Relaxed surfaces of Zn5Pd4Ni2Sb2 (R-3m)

Miller indices refer to the conventional cell with roughly a = 4.2 Å, c = 40.7 Å. A slab's termination, or an adsorbate's site, needn't be the most stable one. Unless it was free, the lattice is the bulk crystal's, which may come from another functional.

A (0001) slab (2 Ni, 4 Pd, 2 Sb and 5 Zn atoms), relaxed in r2SCAN:
13
Lattice="4.1967 0 0 -2.0984 3.6345 0 0 0 25.0023" pbc="T T F"
Sb 0 0 7.158
Ni 0 2.423 8.203
Zn 2.098 1.211 8.855
Pd 0 0 9.88
Zn 0 2.423 10.684
Pd 2.098 1.211 11.637
Zn 0 0 12.501
Pd 0 2.423 13.365
Zn 2.098 1.211 14.319
Pd 0 0 15.123
Zn 0 2.423 16.147
Ni 2.098 1.211 16.799
Sb 0 0 17.844

A (0001) slab with H added as an adsorbate (1 H, 6 Ni, 12 Pd, 6 Sb and 15 Zn atoms), relaxed in r2SCAN with the first 21 atoms held:
40
Lattice="0 7.2689 0 -6.2951 3.6345 0 0 0 25.0023" pbc="T T F"
Sb 0 0 5.908
Sb -2.098 3.634 5.908
Sb -4.197 7.269 5.908
Ni -4.197 2.423 6.953
Ni 0 2.423 6.953
Ni -2.098 6.057 6.953
Zn -2.098 1.211 7.605
Zn -4.197 4.846 7.605
Zn 0 4.846 7.605
Pd 0 0 8.63
Pd -2.098 3.634 8.63
Pd -4.197 7.269 8.63
Zn -4.197 2.423 9.434
Zn 0 2.423 9.434
Zn -2.098 6.057 9.434
Pd -2.098 1.211 10.387
Pd -4.197 4.846 10.387
Pd 0 4.846 10.387
Zn 0 0 11.251
Zn -2.098 3.634 11.251
Zn -4.197 7.269 11.251
Pd -4.195 2.423 12.124
Pd -0.004 2.425 12.123
Pd -2.098 6.056 12.124
Zn -2.101 1.212 13.065
Zn -4.188 4.841 13.07
Zn -0.002 4.848 13.065
Pd -6.286 3.641 13.885
Pd -2.097 3.634 13.915
Pd -4.198 7.257 13.885
Zn -4.207 2.431 14.87
Zn -6.272 6.044 14.855
Zn -2.111 6.062 14.87
Ni -0.016 4.86 15.556
Ni -2.119 8.487 15.556
Ni -4.203 4.85 15.675
Sb -1.982 3.567 16.648
Sb -4.22 7.336 16.608
Sb -0.069 7.256 16.608
H -3.759 4.593 17.08

A (0001) slab with CO added as an adsorbate (1 C, 6 Ni, 1 O, 12 Pd, 6 Sb and 15 Zn atoms), relaxed in r2SCAN with the first 21 atoms held:
41
Lattice="0 7.2689 0 -6.2951 3.6345 0 0 0 25.0023" pbc="T T F"
Sb 0 0 5.908
Sb -2.098 3.634 5.908
Sb -4.197 7.269 5.908
Ni -4.197 2.423 6.953
Ni 0 2.423 6.953
Ni -2.098 6.057 6.953
Zn -2.098 1.211 7.605
Zn -4.197 4.846 7.605
Zn 0 4.846 7.605
Pd 0 0 8.63
Pd -2.098 3.634 8.63
Pd -4.197 7.269 8.63
Zn -4.197 2.423 9.434
Zn 0 2.423 9.434
Zn -2.098 6.057 9.434
Pd -2.098 1.211 10.387
Pd -4.197 4.846 10.387
Pd 0 4.846 10.387
Zn 0 0 11.251
Zn -2.098 3.634 11.251
Zn -4.197 7.269 11.251
Pd -4.197 2.443 12.125
Pd -6.278 6.047 12.125
Pd -2.116 6.047 12.125
Zn -2.098 1.211 13.029
Zn 0 4.846 13.029
Zn -4.197 4.846 13.142
Pd -2.088 3.628 13.904
Pd -4.197 7.281 13.902
Pd -0.011 7.263 13.904
Zn -4.197 2.507 14.871
Zn -6.221 6.015 14.871
Zn -2.172 6.015 14.871
Ni -2.099 1.211 15.489
Ni 0 4.846 15.489
Ni -4.197 4.844 16.054
Sb -1.897 3.518 16.619
Sb -0.203 7.152 16.619
Sb -4.197 7.5 16.618
C -4.198 4.842 17.793
O -4.198 4.842 18.945

A (0001) slab (6 Ni, 12 Pd, 6 Sb and 15 Zn atoms), relaxed in r2SCAN with the first 21 atoms held:
39
Lattice="0 7.2689 0 -6.2951 3.6345 0 0 0 25.0023" pbc="T T F"
Sb 0 0 5.908
Sb -2.098 3.634 5.908
Sb -4.197 7.269 5.908
Ni -4.197 2.423 6.953
Ni 0 2.423 6.953
Ni -2.098 6.057 6.953
Zn -2.098 1.211 7.605
Zn -4.197 4.846 7.605
Zn 0 4.846 7.605
Pd 0 0 8.63
Pd -2.098 3.634 8.63
Pd -4.197 7.269 8.63
Zn -4.197 2.423 9.434
Zn 0 2.423 9.434
Zn -2.098 6.057 9.434
Pd -2.098 1.211 10.387
Pd -4.197 4.846 10.387
Pd 0 4.846 10.387
Zn 0 0 11.251
Zn -2.098 3.634 11.251
Zn -4.197 7.269 11.251
Pd -0.002 2.424 12.118
Pd -2.097 6.058 12.118
Pd -4.197 9.69 12.118
Zn -2.098 1.211 13.074
Zn -4.197 4.846 13.076
Zn 0 4.846 13.074
Pd 0 0 13.876
Pd -2.099 3.635 13.876
Pd -4.197 7.269 13.876
Zn -0.002 2.424 14.894
Zn -2.097 6.059 14.894
Zn -4.197 9.69 14.894
Ni -2.099 1.212 15.563
Ni -4.197 4.846 15.563
Ni 0 4.846 15.563
Sb -0.001 0 16.601
Sb -2.099 3.635 16.601
Sb -4.197 7.269 16.601
